Relaxed point defects in ThNd2Pt2 (C2/m)

Each is one defect in a periodic cell, named by the atoms that it adds and removes. Nearby atoms may have rearranged, and its site needn't be the most stable one. Unless it was free, the lattice is the bulk crystal's, which may come from another functional.

One interstitial H atom (HNd8Pt8Th4, net moment 1.3 μB), relaxed in r2SCAN with the lattice free:
21
Lattice="7.1544 -1.9283 -0.1824 7.1615 5.8108 -0.1775 4.2024 9.6837 9.8319" pbc="T T T"
Th 12.434 3.898 -0.233
Th 1.869 0.03 -0.019
Th 5.282 1.971 -0.019
Pt 7.04 0.02 1.356
Pt 7.047 3.914 1.361
Pt 10.107 3.888 1.747
Pt 2.963 1.983 1.931
Nd 11.882 5.831 3.034
Nd 4.763 3.908 3.243
Nd 8.193 1.953 3.464
Nd 8.196 5.855 3.493
H 8.254 7.779 4.822
Nd 10.285 7.775 6.081
Nd 10.339 11.649 6.147
Nd 13.751 9.705 6.341
Nd 6.637 7.786 6.516
Pt 15.544 11.63 7.642
Pt 8.401 9.731 7.839
Pt 11.449 9.691 8.205
Pt 11.447 13.61 8.204
Th 13.21 11.653 9.601
